Relaxed point defects in La2MgGeO6 (R-3)

Each is one defect in a periodic cell, named by the atoms that it adds and removes. Nearby atoms may have rearranged, and its site needn't be the most stable one. Unless it was free, the lattice is the bulk crystal's, which may come from another functional.

Mg in place of one O atom (Ge7La14Mg8O41, charge +4), loosely relaxed in r2SCAN:
70
Lattice="2.7603 7.9683 -4.4447 8.2809 1.5937 4.4447 5.5206 -6.3747 -4.4447" pbc="T T T"
O 7.558 3.333 -6.378
O 7.058 -0.581 -5.704
Mg 6.423 4.669 -5.597
La 8.443 1.367 -5.479
O 10.948 1.412 -5.536
O 5.305 1.474 -5.549
Mg 8.353 -1.62 -4.5
Mg 11.059 3.136 -4.49
Mg 16.458 3.131 -4.448
Mg 5.367 2.961 -4.309
O 5.941 4.82 -3.631
O 6.661 -2.256 -3.545
O 3.783 2.553 -3.454
La 13.693 4.666 -3.483
La 5.463 -0.022 -3.407
O 8.557 0.01 -3.355
O 14.911 2.538 -3.437
O 9.423 2.563 -3.411
O 6.656 7.413 -3.413
La 8.539 -4.702 -3.31
La 11.097 -0.008 -3.336
O 13.975 0.041 -3.322
O 6.761 2.062 -3.27
La 2.734 4.797 -3.342
O 11.21 4.83 -3.35
O 9.602 -2.588 -3.245
O 12.284 2.154 -3.2
La 8.481 4.79 -3.163
O 4.023 6.964 -3.238
O 4.038 -2.61 -3.086
Ge 5.746 -3.088 -2.282
Ge 8.286 1.538 -2.266
Ge 5.612 6.343 -2.296
Ge 11.115 -3.181 -2.237
Ge 13.808 1.588 -2.228
Ge 2.721 1.689 -2.238
Ge 11.139 6.371 -2.243
O 7.22 -3.781 -1.453
La 13.829 -1.556 -1.281
O 4.225 0.995 -1.253
O 4.466 5.29 -1.254
O 7.127 5.736 -1.337
O 12.807 5.819 -1.349
O 12.596 -3.713 -1.188
O 9.799 0.992 -1.245
O 2.626 3.21 -1.228
O 9.95 -4.236 -1.128
O 10.892 -1.688 -1.111
La 8.451 -1.557 -1.128
O 7.131 0.493 -1.144
O 8.086 3.058 -1.147
La 11.04 3.091 -1.15
La 5.59 3.152 -1.079
La 8.32 7.91 -1.118
O 11.023 7.906 -1.145
La 2.485 -1.076 -1.04
O 12.659 0.609 -1.035
O 10.031 5.372 -1.047
O 5.236 -1.972 -0.929
O 1.494 0.924 -0.781
Mg 5.549 -0.08 -0.022
Mg 8.32 4.749 -0.015
Mg 11.069 -0.038 0.052
O 9.395 -0.623 0.984
La 8.234 1.557 0.991
O 6.694 4.184 1.048
O 5.736 1.68 1.063
O 11.071 1.649 1.242
O 6.777 -1.003 1.312
O 9.448 3.7 1.256

Mg in place of one O atom (Ge7La14Mg8O41, charge -2), loosely relaxed in r2SCAN:
70
Lattice="2.7603 7.9683 -4.4447 8.2809 1.5937 4.4447 5.5206 -6.3747 -4.4447" pbc="T T T"
Mg 6.902 4.574 -6.069
O 9.675 -0.988 -5.675
O 10.628 1.55 -5.602
La 8.077 1.708 -5.511
O 6.79 -0.519 -5.387
Mg 5.524 -6.317 -4.421
Mg 8.263 -1.58 -4.428
Mg 11.064 3.124 -4.424
Mg 5.415 3.156 -4.42
O 6.435 -4.703 -3.662
O 3.973 -2.793 -3.504
O 9.731 -2.689 -3.456
La 13.68 4.639 -3.49
O 6.783 2.039 -3.364
O 12.399 2.056 -3.409
O 4.158 6.91 -3.445
La 8.669 -4.893 -3.261
La 5.44 -0.082 -3.256
La 11.031 -0.023 -3.31
La 2.736 4.825 -3.277
La 8.19 4.857 -3.269
O 6.794 -2.042 -3.185
O 8.639 0.027 -3.206
O 14.103 0.008 -3.215
O 15.064 2.49 -3.245
O 3.999 2.591 -3.199
O 9.501 2.605 -3.225
O 11.297 4.762 -3.181
O 5.787 4.795 -3.142
O 6.869 7.279 -3.07
Ge 6.228 -3.538 -2.258
Ge 2.707 1.637 -2.257
Ge 11.103 -3.204 -2.22
Ge 8.229 1.612 -2.245
Ge 13.753 1.568 -2.175
Ge 11.003 6.373 -2.216
Ge 5.452 6.377 -2.149
O 7.794 -3.61 -1.382
O 1.375 0.604 -1.426
O 2.381 3.205 -1.25
O 10.07 -4.387 -1.157
O 10.657 -1.642 -1.237
O 6.944 0.614 -1.221
O 12.433 0.596 -1.234
O 13.359 3.122 -1.177
O 7.887 3.162 -1.189
O 9.688 5.473 -1.186
O 10.708 7.997 -1.225
O 4.855 -1.578 -1.085
La 2.498 -1.392 -1.087
La 8.331 -1.39 -1.087
La 5.472 3.198 -1.147
La 10.957 3.201 -1.129
O 12.507 -3.633 -1.016
La 13.751 -1.557 -1.004
O 4.078 1.081 -1.038
O 9.589 1.095 -1.001
La 8.335 7.831 -1.025
O 6.781 5.82 -0.894
O 12.292 5.917 -0.939
Mg 5.496 -0.052 -0.003
Mg 11 -0.018 0.018
Mg 8.249 4.77 0.036
O 9.674 3.7 0.921
O 6.889 -1.095 0.994
O 5.871 1.632 1.115
La 8.245 1.632 1.081
O 9.477 -0.616 1.191
O 11.349 1.641 1.155
O 6.839 4.142 1.264

Mg in place of one O atom (Ge7La14Mg8O41, charge -4), relaxed in r2SCAN:
70
Lattice="2.7603 7.9683 -4.4447 8.2809 1.5937 4.4447 5.5206 -6.3747 -4.4447" pbc="T T T"
La 8.42 1.158 -5.818
O 10.837 1.547 -5.689
O 9.786 -0.99 -5.56
O 6.754 -0.605 -5.451
Mg 7.246 3.433 -5.232
Mg 8.27 -1.665 -4.425
Mg 5.15 3.193 -4.379
Mg 11.072 3.215 -4.446
O 6.129 -4.737 -3.553
O 4.075 -2.704 -3.521
O 12.429 2.078 -3.477
O 6.903 2.165 -3.545
O 9.641 -2.745 -3.414
O 4.21 6.842 -3.45
La 8.355 -4.817 -3.253
O 6.752 -2.109 -3.317
La 5.534 0.038 -3.333
O 8.572 0.021 -3.251
La 11.063 0.004 -3.345
O 15.071 2.405 -3.309
La 2.628 4.793 -3.283
La 13.836 4.754 -3.306
O 6.894 7.182 -3.263
O 14.006 -0.042 -3.186
O 9.713 2.448 -3.171
La 8.392 4.929 -3.236
O 3.96 2.564 -3.108
O 5.824 4.692 -3.085
O 11.299 4.765 -3.079
Ge 8.265 1.659 -2.302
Ge 5.689 -3.172 -2.21
Ge 11.051 -3.198 -2.203
Ge 2.704 1.571 -2.189
Ge 13.706 1.58 -2.211
Ge 5.58 6.307 -2.227
Ge 11.036 6.42 -2.189
O 5.271 -1.244 -1.372
O 1.458 0.496 -1.37
O 10.693 -1.564 -1.307
O 12.374 0.635 -1.284
O 8.02 3.269 -1.304
O 10.654 8.055 -1.306
O 7.458 -3.508 -1.233
O 6.944 0.854 -1.24
O 2.331 3.163 -1.208
O 9.944 -4.227 -1.118
La 2.892 -1.657 -1.135
La 8.278 -1.434 -1.147
O 13.251 3.092 -1.15
La 5.533 3.194 -1.097
La 10.899 3.154 -1.113
O 9.675 5.577 -1.147
La 8.272 7.957 -1.075
O 12.481 -3.619 -1.032
La 13.741 -1.551 -1.004
O 9.545 1.056 -0.958
O 6.894 5.855 -0.962
O 4.066 1.167 -0.927
O 12.217 5.981 -0.839
Mg 11.013 0.001 0.003
Mg 5.528 0.08 -0.01
Mg 8.253 4.773 0.033
O 6.983 -1.014 0.947
O 9.633 3.668 0.983
La 8.277 1.58 1.132
O 6.75 4.071 1.126
O 9.601 -0.689 1.244
O 5.852 1.578 1.245
O 11.404 1.64 1.165
Mg 8.331 1.598 4.378

Mg in place of one O atom (Ge7La14Mg8O41, charge +3, atomic moments summing to 0.6 μB), loosely relaxed in r2SCAN:
70
Lattice="2.7603 7.9683 -4.4447 8.2809 1.5937 4.4447 5.5206 -6.3747 -4.4447" pbc="T T T"
O 9.938 4.102 -5.813
O 7.063 -0.585 -5.697
O 7.294 3.323 -5.743
Mg 6.384 4.874 -5.592
O 5.201 1.371 -5.484
La 8.466 1.389 -5.494
O 10.975 1.389 -5.532
Mg 8.354 -1.611 -4.504
Mg 11.085 3.108 -4.477
Mg 5.538 2.954 -4.42
Mg 16.428 3.188 -4.431
O 5.904 4.898 -3.621
La 13.696 4.677 -3.452
O 6.724 -2.169 -3.425
La 5.495 -0.072 -3.375
O 8.601 0.023 -3.365
O 14.042 0.072 -3.373
O 3.916 2.636 -3.425
O 9.453 2.563 -3.376
O 14.922 2.614 -3.358
La 2.789 4.806 -3.369
O 11.242 4.849 -3.384
O 6.648 7.444 -3.434
La 8.49 -4.702 -3.307
O 9.61 -2.62 -3.29
La 11.101 -0.018 -3.311
La 8.457 4.749 -3.271
O 4.024 7.023 -3.257
O 6.756 2.023 -3.199
O 12.299 2.131 -3.205
O 3.993 -2.778 -3.14
Ge 5.724 -3.309 -2.381
Ge 8.304 1.529 -2.253
Ge 2.796 1.724 -2.297
Ge 5.628 6.339 -2.317
Ge 11.123 6.383 -2.253
Ge 11.099 -3.183 -2.242
Ge 13.814 1.563 -2.218
O 7.153 5.727 -1.377
La 13.877 -1.588 -1.253
O 4.461 5.291 -1.281
O 12.769 5.878 -1.35
O 9.938 -4.266 -1.158
O 12.564 -3.693 -1.178
O 4.217 1.018 -1.235
O 9.812 1.011 -1.226
O 2.61 3.206 -1.232
O 5.267 -1.959 -1.065
O 10.788 -1.706 -1.12
La 8.366 -1.613 -1.141
La 2.393 -0.993 -1.065
O 7.155 0.472 -1.124
O 12.666 0.489 -1.09
O 8.073 3.051 -1.135
La 11.048 3.106 -1.135
La 5.581 3.156 -1.129
O 10.044 5.364 -1.074
La 8.318 7.899 -1.128
O 10.95 7.931 -1.127
O 1.455 0.933 -0.885
Mg 5.536 -0.092 -0.041
Mg 11.053 -0.066 0.026
Mg 8.333 4.764 -0.044
O 9.374 -0.554 1.014
La 8.22 1.584 0.973
O 5.771 1.685 1.047
O 6.727 4.205 1.085
O 11.178 1.662 1.198
O 9.538 3.716 1.176
O 6.759 -1.038 1.283

Mg in place of one O atom (Ge7La14Mg8O41, charge +1, atomic moments summing to 0.6 μB), relaxed in r2SCAN:
70
Lattice="2.7603 7.9683 -4.4447 8.2809 1.5937 4.4447 5.5206 -6.3747 -4.4447" pbc="T T T"
Mg 6.533 4.656 -5.7
O 6.996 -0.534 -5.593
O 5.102 1.402 -5.476
O 10.711 1.393 -5.483
La 8.255 1.526 -5.536
Mg 8.284 -1.6 -4.459
Mg 11.077 3.118 -4.444
Mg 16.494 3.196 -4.402
Mg 5.386 2.987 -4.348
O 5.989 4.876 -3.576
La 13.688 4.657 -3.458
O 6.01 -4.801 -3.351
O 8.615 0.065 -3.362
O 14.057 0.095 -3.35
O 9.41 2.66 -3.358
La 8.427 -4.727 -3.298
O 9.611 -2.633 -3.321
O 6.678 -2.145 -3.276
La 5.45 -0.111 -3.252
La 11.07 -0.028 -3.338
O 6.769 2.038 -3.313
La 2.703 4.823 -3.308
O 11.299 4.852 -3.299
O 4.077 6.886 -3.331
O 3.88 -2.87 -3.238
O 12.293 2.095 -3.239
O 14.966 2.606 -3.247
O 3.887 2.713 -3.247
La 8.391 4.839 -3.23
O 6.718 7.494 -3.183
Ge 8.267 1.581 -2.272
Ge 5.551 6.351 -2.258
Ge 5.875 -3.398 -2.152
Ge 11.065 -3.198 -2.237
Ge 13.766 1.551 -2.173
Ge 2.704 1.702 -2.246
Ge 11.113 6.396 -2.221
O 7.484 -3.651 -1.291
O 4.371 5.228 -1.295
O 12.737 5.922 -1.259
O 9.975 -4.345 -1.158
O 12.508 -3.744 -1.155
O 7.07 0.551 -1.178
O 1.387 0.737 -1.237
O 9.754 1.043 -1.202
O 8.009 3.102 -1.157
O 7.024 5.759 -1.22
O 10.738 -1.704 -1.132
O 4.891 -1.531 -1.089
La 8.374 -1.485 -1.103
La 2.523 -1.142 -1.064
O 12.62 0.465 -1.107
O 4.108 1.13 -1.102
La 10.984 3.128 -1.113
O 2.375 3.17 -1.138
La 5.552 3.162 -1.103
O 9.95 5.38 -1.106
La 8.332 7.901 -1.11
O 10.825 7.896 -1.091
La 13.765 -1.657 -1.01
Mg 11.037 -0.052 0.048
Mg 5.487 -0.003 0.013
Mg 8.292 4.784 0.013
O 5.816 1.71 1.039
O 9.583 3.719 1.049
O 9.369 -0.485 1.083
La 8.233 1.651 1.057
O 6.789 -1.045 1.2
O 11.296 1.691 1.152
O 6.734 4.205 1.153

Mg in place of one O atom (Ge7La14Mg8O41, charge -1, atomic moments summing to 0.5 μB), loosely relaxed in r2SCAN:
70
Lattice="2.7603 7.9683 -4.4447 8.2809 1.5937 4.4447 5.5206 -6.3747 -4.4447" pbc="T T T"
Mg 6.86 4.596 -6.052
O 9.702 -1.025 -5.695
O 10.627 1.513 -5.562
La 8.129 1.633 -5.515
O 6.838 -0.507 -5.422
Mg 5.498 -6.339 -4.417
Mg 8.278 -1.582 -4.438
Mg 5.413 3.13 -4.425
Mg 11.08 3.118 -4.43
O 6.295 -4.748 -3.511
O 3.965 -2.853 -3.493
La 13.675 4.634 -3.489
O 9.724 -2.685 -3.444
O 6.804 2.056 -3.382
O 12.383 2.054 -3.379
O 4.128 6.903 -3.416
La 8.605 -4.86 -3.29
La 5.442 -0.053 -3.273
La 11.06 -0.043 -3.315
O 14.131 0.042 -3.261
O 8.659 0.069 -3.27
La 2.749 4.793 -3.286
La 8.203 4.841 -3.283
O 6.801 -2.023 -3.205
O 4.006 2.611 -3.177
O 15.042 2.558 -3.217
O 9.485 2.661 -3.238
O 5.806 4.82 -3.206
O 11.321 4.782 -3.217
O 6.846 7.334 -3.064
Ge 8.24 1.617 -2.256
Ge 6.215 -3.45 -2.204
Ge 11.098 -3.212 -2.226
Ge 2.714 1.642 -2.249
Ge 13.76 1.561 -2.175
Ge 5.466 6.372 -2.162
Ge 11.004 6.374 -2.227
O 7.791 -3.611 -1.373
O 1.37 0.643 -1.379
O 10.064 -4.401 -1.163
O 10.657 -1.665 -1.215
O 12.481 0.536 -1.223
O 6.953 0.597 -1.25
O 7.9 3.136 -1.164
O 2.372 3.18 -1.203
O 9.686 5.444 -1.228
O 10.698 7.971 -1.196
O 4.789 -1.557 -1.073
La 2.475 -1.362 -1.073
La 8.349 -1.376 -1.087
O 13.335 3.075 -1.124
La 5.486 3.196 -1.14
La 10.951 3.202 -1.141
O 12.501 -3.657 -1.031
La 13.758 -1.591 -0.993
O 4.079 1.09 -1.036
O 9.618 1.084 -1.041
O 12.308 5.901 -0.965
La 8.325 7.829 -1.043
O 6.813 5.798 -0.939
Mg 5.484 -0.038 -0.007
Mg 11.016 -0.029 0.025
Mg 8.262 4.772 0.032
O 9.689 3.719 0.932
O 6.879 -1.093 0.988
La 8.252 1.648 1.079
O 5.877 1.65 1.091
O 9.467 -0.581 1.194
O 11.343 1.646 1.158
O 6.841 4.161 1.27

Mg in place of one O atom (Ge7La14Mg8O41, charge -3, atomic moments summing to 0.7 μB), loosely relaxed in r2SCAN:
70
Lattice="2.7603 7.9683 -4.4447 8.2809 1.5937 4.4447 5.5206 -6.3747 -4.4447" pbc="T T T"
La 8.258 0.986 -6.062
O 9.728 -1.055 -5.698
O 10.7 1.445 -5.57
O 6.696 -0.719 -5.487
Mg 7.985 3.154 -4.576
Mg 5.417 3.112 -4.502
Mg 11.042 3.171 -4.463
Mg 8.23 -1.658 -4.43
O 4.217 6.926 -3.502
O 5.885 -4.786 -3.445
O 4.045 -2.667 -3.399
O 9.627 -2.646 -3.359
La 10.999 -0.034 -3.358
O 8.583 0.101 -3.361
O 14.054 0.086 -3.37
O 12.246 2.086 -3.352
La 2.731 4.706 -3.417
La 8.267 -4.769 -3.295
La 5.523 -0.045 -3.281
O 6.789 2.149 -3.311
O 14.874 2.584 -3.349
La 13.804 4.796 -3.344
O 5.862 4.872 -3.329
O 11.334 4.915 -3.327
O 6.709 -2.107 -3.247
O 12.26 -2.098 -3.181
O 4.02 2.655 -3.173
O 9.443 2.788 -3.184
La 8.292 5.353 -3.074
O 6.859 7.423 -3.14
Ge 11.057 -3.186 -2.217
Ge 13.647 1.531 -2.229
Ge 2.755 1.6 -2.23
Ge 8.255 1.624 -2.235
Ge 5.53 6.364 -2.239
Ge 11.101 6.441 -2.24
Ge 5.513 -3.29 -2.098
O 7.55 -3.696 -1.389
O 1.517 0.503 -1.358
O 12.41 0.458 -1.325
O 7.024 0.612 -1.257
La 8.233 -1.58 -1.165
La 5.51 3.215 -1.152
La 10.932 3.209 -1.152
O 9.798 5.444 -1.172
O 10.008 -4.324 -1.145
O 12.527 -3.685 -1.143
O 10.648 -1.7 -1.106
La 2.813 -1.632 -1.14
O 5.128 -1.385 -1.123
O 9.668 1.072 -1.11
O 4.145 1.154 -1.052
O 13.294 2.994 -1.099
O 2.365 3.077 -1.1
O 12.446 5.824 -1.105
O 10.735 7.913 -1.125
La 13.761 -1.565 -0.994
O 7.939 3.105 -1.048
O 6.866 5.765 -1.033
La 8.293 7.953 -1.034
Mg 11.014 0.003 -0.02
Mg 5.517 0.156 -0.013
Mg 8.241 4.77 0.064
O 7.012 -0.827 1.025
O 5.899 1.765 1.049
O 9.66 3.758 1.035
La 8.3 1.612 1.085
O 11.402 1.711 1.064
O 9.584 -0.507 1.249
Mg 8.315 1.608 4.316

Mg in place of one La atom (Ge7La13Mg8O42, charge -1), loosely relaxed in r2SCAN:
70
Lattice="2.7603 7.9683 -4.4447 8.2809 1.5937 4.4447 5.5206 -6.3747 -4.4447" pbc="T T T"
Mg 8.284 1.591 -8.843
O 7.117 -0.198 -5.575
O 10.415 1.477 -5.577
O 7.317 3.498 -5.576
Mg 8.283 1.59 -5.068
Mg 8.267 -1.532 -4.484
Mg 10.996 3.137 -4.484
Mg 5.589 3.168 -4.483
O 5.871 -4.618 -3.468
O 14.867 2.602 -3.47
O 4.118 6.787 -3.473
La 5.531 0.01 -3.376
La 11.035 -0.005 -3.378
La 8.29 4.77 -3.372
La 8.241 -4.765 -3.325
O 9.545 -2.683 -3.305
O 6.646 -2.08 -3.322
O 8.624 0.079 -3.296
O 12.285 2.007 -3.325
O 6.812 2.056 -3.304
O 3.959 2.636 -3.298
O 9.427 2.638 -3.295
La 13.809 4.734 -3.323
La 2.81 4.805 -3.326
O 5.928 4.846 -3.321
O 11.357 4.816 -3.299
O 3.986 -2.739 -3.214
O 14.187 0.032 -3.209
O 6.684 7.478 -3.209
Ge 5.53 -3.251 -2.216
Ge 11.036 -3.197 -2.237
Ge 2.762 1.603 -2.237
Ge 8.284 1.591 -2.198
Ge 13.855 1.627 -2.214
Ge 5.466 6.397 -2.214
Ge 11.055 6.369 -2.236
O 9.865 -4.263 -1.158
O 12.518 -3.712 -1.175
O 7.093 -3.62 -1.209
O 1.566 0.574 -1.186
O 2.415 3.15 -1.16
O 13.393 3.171 -1.216
O 4.361 5.226 -1.214
O 12.563 5.892 -1.154
O 10.754 7.916 -1.184
O 5.166 -1.744 -1.067
O 10.744 -1.673 -1.135
La 2.733 -1.563 -1.11
La 8.296 -1.576 -1.13
La 13.785 -1.636 -1.107
O 7.11 0.548 -1.13
O 12.728 0.564 -1.067
O 4.217 1.091 -1.123
O 9.771 1.102 -1.123
O 7.963 3.126 -1.128
La 5.533 3.163 -1.133
La 11.021 3.192 -1.13
O 9.879 5.361 -1.132
O 6.948 5.956 -1.061
La 8.321 7.969 -1.112
Mg 5.504 -0.017 0.009
Mg 11.066 -0.012 0.008
Mg 8.282 4.803 0.007
O 6.806 -1.116 1.123
O 9.439 -0.566 1.103
La 8.282 1.593 1.128
O 5.84 1.669 1.104
O 11.371 1.659 1.133
O 9.58 3.67 1.096
O 6.685 4.226 1.131

Mg in place of one Ge atom (Ge6La14Mg8O42, charge -2), loosely relaxed in r2SCAN:
70
Lattice="2.7603 7.9683 -4.4447 8.2809 1.5937 4.4447 5.5206 -6.3747 -4.4447" pbc="T T T"
O 9.882 -1.085 -5.634
O 7.007 -0.464 -5.585
O 5.151 1.545 -5.638
O 10.695 1.527 -5.597
O 7.129 3.726 -5.592
O 9.796 4.326 -5.628
La 8.277 1.595 -5.431
Mg 8.294 -1.619 -4.465
Mg 5.493 3.186 -4.466
Mg 11.054 3.21 -4.466
O 8.636 -0.028 -3.357
O 6.711 2.09 -3.374
O 9.506 2.702 -3.362
La 8.266 -4.775 -3.338
O 5.85 -4.708 -3.324
O 4.022 -2.734 -3.309
O 9.563 -2.74 -3.318
O 6.66 -2.137 -3.329
La 10.961 0.024 -3.303
La 5.586 0.053 -3.3
O 14.162 0.063 -3.298
O 12.323 2.051 -3.334
O 3.899 2.646 -3.308
O 14.955 2.629 -3.328
La 8.3 4.696 -3.298
La 2.779 4.783 -3.335
La 13.807 4.764 -3.339
O 5.867 4.858 -3.324
O 11.394 4.861 -3.307
O 4.049 6.845 -3.337
O 6.667 7.443 -3.302
Ge 5.521 -3.188 -2.227
Ge 11.041 -3.188 -2.218
Ge 2.76 1.593 -2.218
Mg 8.28 1.593 -2.221
Ge 13.801 1.594 -2.226
Ge 5.52 6.373 -2.225
Ge 11.04 6.373 -2.218
O 9.892 -4.258 -1.142
O 12.514 -3.663 -1.112
O 5.169 -1.676 -1.138
O 10.693 -1.671 -1.123
La 2.763 -1.577 -1.108
La 13.785 -1.602 -1.102
La 8.256 -1.508 -1.146
O 7.052 0.485 -1.082
O 12.665 0.539 -1.135
O 1.606 0.552 -1.122
O 4.238 1.136 -1.11
O 9.851 1.091 -1.074
O 2.401 3.123 -1.145
La 10.973 3.127 -1.145
La 5.6 3.166 -1.143
O 7.924 3.214 -1.088
O 9.9 5.322 -1.117
O 6.998 5.925 -1.125
O 12.539 5.92 -1.136
O 10.713 7.893 -1.12
La 8.291 7.959 -1.108
Mg 0 -0.001 0.001
Mg 5.506 -0.025 0.022
Mg 11.068 -0.001 0.022
Mg 8.267 4.804 0.022
La 8.283 1.591 0.985
O 9.432 -0.539 1.148
O 9.554 3.65 1.139
O 6.766 -1.141 1.183
O 11.409 1.643 1.192
O 5.866 1.66 1.151
O 6.677 4.27 1.189

Mg in place of one Ge atom (Ge6La14Mg8O42, charge -1, atomic moments summing to 0.9 μB), loosely relaxed in r2SCAN:
70
Lattice="2.7603 7.9683 -4.4447 8.2809 1.5937 4.4447 5.5206 -6.3747 -4.4447" pbc="T T T"
O 9.875 -1.065 -5.617
O 7.011 -0.466 -5.568
O 5.169 1.541 -5.62
O 10.689 1.53 -5.584
O 7.124 3.719 -5.579
O 9.776 4.308 -5.601
La 8.274 1.596 -5.451
Mg 8.29 -1.627 -4.459
Mg 5.488 3.193 -4.458
Mg 11.064 3.207 -4.458
O 6.702 2.08 -3.357
O 9.499 2.715 -3.35
La 8.266 -4.783 -3.337
O 5.841 -4.712 -3.313
O 4.027 -2.731 -3.307
O 9.567 -2.743 -3.326
O 6.677 -2.149 -3.301
La 5.562 0.024 -3.307
O 8.645 -0.027 -3.346
La 10.998 0.018 -3.304
O 14.158 0.062 -3.295
O 12.328 2.063 -3.318
O 3.891 2.649 -3.314
O 14.966 2.622 -3.315
La 8.287 4.735 -3.306
La 2.773 4.793 -3.338
La 13.811 4.764 -3.337
O 5.854 4.85 -3.302
O 11.399 4.866 -3.314
O 4.054 6.857 -3.332
O 6.673 7.439 -3.296
Ge 5.511 -3.193 -2.218
Ge 11.041 -3.196 -2.226
Ge 2.755 1.597 -2.227
Mg 8.28 1.593 -2.222
Ge 13.806 1.589 -2.218
Ge 5.521 6.382 -2.218
Ge 11.05 6.379 -2.228
O 9.887 -4.252 -1.149
O 12.508 -3.672 -1.115
O 5.163 -1.681 -1.13
O 10.706 -1.665 -1.143
La 2.755 -1.579 -1.108
La 13.79 -1.609 -1.104
La 8.27 -1.547 -1.138
O 7.06 0.472 -1.095
O 12.671 0.535 -1.13
O 1.595 0.561 -1.132
O 4.234 1.123 -1.126
O 9.859 1.103 -1.09
O 2.404 3.123 -1.15
La 5.563 3.17 -1.142
O 7.916 3.212 -1.099
La 10.998 3.158 -1.139
O 9.884 5.334 -1.144
O 6.994 5.929 -1.118
O 12.533 5.917 -1.138
O 10.72 7.898 -1.132
La 8.292 7.967 -1.108
Mg 0 -0.001 0
Mg 5.496 -0.022 0.014
Mg 11.074 -0.007 0.014
Mg 8.27 4.813 0.014
La 8.286 1.589 1.005
O 9.438 -0.533 1.136
O 5.871 1.656 1.139
O 9.55 3.651 1.123
O 6.785 -1.123 1.157
O 11.392 1.645 1.175
O 6.686 4.251 1.172

Ge in place of one O atom (Ge8La14Mg7O41, charge +2), loosely relaxed in r2SCAN:
70
Lattice="2.7603 7.9683 -4.4447 8.2809 1.5937 4.4447 5.5206 -6.3747 -4.4447" pbc="T T T"
Ge 7.226 3.724 -6.398
O 10.805 1.531 -5.664
O 9.904 -0.996 -5.553
O 7.006 -0.547 -5.619
O 5.135 1.483 -5.583
La 8.427 1.265 -5.513
Mg 10.993 3.136 -4.461
Mg 8.311 -1.649 -4.442
Mg 5.42 3.143 -4.44
Mg 16.512 3.147 -4.393
O 6.639 -2.13 -3.476
O 9.386 2.562 -3.485
La 13.438 4.566 -3.528
La 5.468 0.144 -3.391
O 6.802 2.115 -3.361
O 14.872 2.494 -3.392
O 6.67 7.362 -3.391
La 8.322 -4.796 -3.302
O 9.568 -2.73 -3.312
O 8.564 0.016 -3.266
La 11.117 -0.038 -3.335
O 12.25 2.065 -3.262
O 3.893 2.54 -3.345
La 2.676 4.705 -3.326
O 5.91 4.782 -3.346
O 4.03 6.731 -3.327
O 3.799 -3.048 -3.243
O 13.95 -0.031 -3.198
La 8.365 4.797 -3.163
O 11.16 4.713 -3.108
O 5.832 -5.014 -3.008
Ge 8.293 1.64 -2.27
Ge 5.562 6.329 -2.274
Ge 11.055 -3.207 -2.242
Ge 2.736 1.61 -2.163
Ge 13.758 1.555 -2.198
Ge 11.032 6.387 -2.197
Ge 5.987 -2.694 -1.948
O 5.234 -1.229 -1.313
O 8.12 3.228 -1.263
O 10.814 -1.618 -1.232
O 9.8 1.083 -1.195
O 2.419 3.202 -1.219
O 7.029 5.847 -1.179
O 10.809 7.993 -1.24
O 9.889 -4.267 -1.127
O 12.529 -3.668 -1.121
O 7.393 -3.371 -1.113
La 13.772 -1.607 -1.071
La 2.66 -1.507 -1.056
La 8.488 -1.282 -1.093
O 7.148 0.767 -1.066
O 4.219 1.245 -1.058
La 5.568 3.207 -1.104
La 10.983 3.168 -1.057
O 12.527 5.917 -1.137
La 8.32 7.917 -1.125
O 12.646 0.558 -0.99
O 1.574 0.665 -0.991
O 9.85 5.486 -1.01
Mg 5.535 0.101 0.031
Mg 8.28 4.764 0.038
Mg 11.065 -0.035 0.069
O 9.402 -0.644 1.044
O 6.685 4.11 1.041
O 6.776 -1.102 1.152
O 5.826 1.604 1.234
La 8.266 1.61 1.173
O 9.545 3.641 1.155
O 11.289 1.573 1.294

Ge in place of one O atom (Ge8La14Mg7O41, charge +4), loosely relaxed in r2SCAN:
70
Lattice="2.7603 7.9683 -4.4447 8.2809 1.5937 4.4447 5.5206 -6.3747 -4.4447" pbc="T T T"
O 7.067 -0.499 -5.679
O 9.834 4.295 -5.649
O 10.772 1.446 -5.505
O 5.206 1.452 -5.498
La 8.339 1.531 -5.535
Ge 6.599 4.431 -5.466
Mg 8.327 -1.571 -4.495
Mg 11.031 3.161 -4.452
Mg 16.489 3.226 -4.399
Mg 5.32 2.936 -4.259
O 5.986 4.846 -3.629
La 13.684 4.638 -3.498
La 5.469 0.027 -3.372
La 11.073 0.011 -3.351
O 8.626 0.113 -3.43
O 5.807 -4.697 -3.27
La 8.373 -4.738 -3.322
O 6.719 -1.985 -3.339
O 14.014 0.08 -3.338
O 6.781 2.085 -3.297
O 9.449 2.638 -3.306
O 14.926 2.603 -3.338
O 3.802 2.683 -3.276
La 2.691 4.849 -3.302
O 11.295 4.896 -3.324
O 4.056 6.931 -3.284
O 6.657 7.469 -3.313
O 9.552 -2.594 -3.24
O 12.286 2.146 -3.21
La 8.476 4.804 -3.134
O 3.984 -2.79 -2.989
Ge 5.793 -3.126 -2.376
Ge 8.273 1.556 -2.264
Ge 5.565 6.395 -2.259
Ge 11.071 6.424 -2.259
Ge 11.041 -3.193 -2.25
Ge 13.786 1.573 -2.199
Ge 2.692 1.676 -2.226
O 4.434 5.247 -1.293
O 7.073 5.795 -1.281
O 12.981 5.854 -1.296
O 9.864 -4.263 -1.163
O 12.5 -3.81 -1.232
La 13.787 -1.665 -1.23
O 7.061 0.483 -1.21
O 4.154 1.001 -1.19
O 9.743 0.97 -1.203
La 8.411 -1.521 -1.131
La 2.484 -1.175 -1.109
O 1.42 0.759 -1.117
O 2.449 3.13 -1.074
La 5.543 3.139 -1.06
O 8.026 3.058 -1.113
La 10.986 3.068 -1.104
O 10.03 5.353 -1.088
O 10.926 7.847 -1.057
La 8.308 7.962 -1.114
O 5.046 -1.969 -0.958
O 10.836 -1.733 -1.047
O 12.672 0.511 -1.05
Mg 5.485 -0.041 -0.007
Mg 11.053 -0.037 0.043
Mg 8.284 4.783 -0.002
La 8.205 1.619 1.036
O 5.733 1.706 1.023
O 9.423 -0.525 1.114
O 11.221 1.693 1.131
O 6.683 4.213 1.113
O 6.776 -0.987 1.242
O 9.488 3.736 1.17
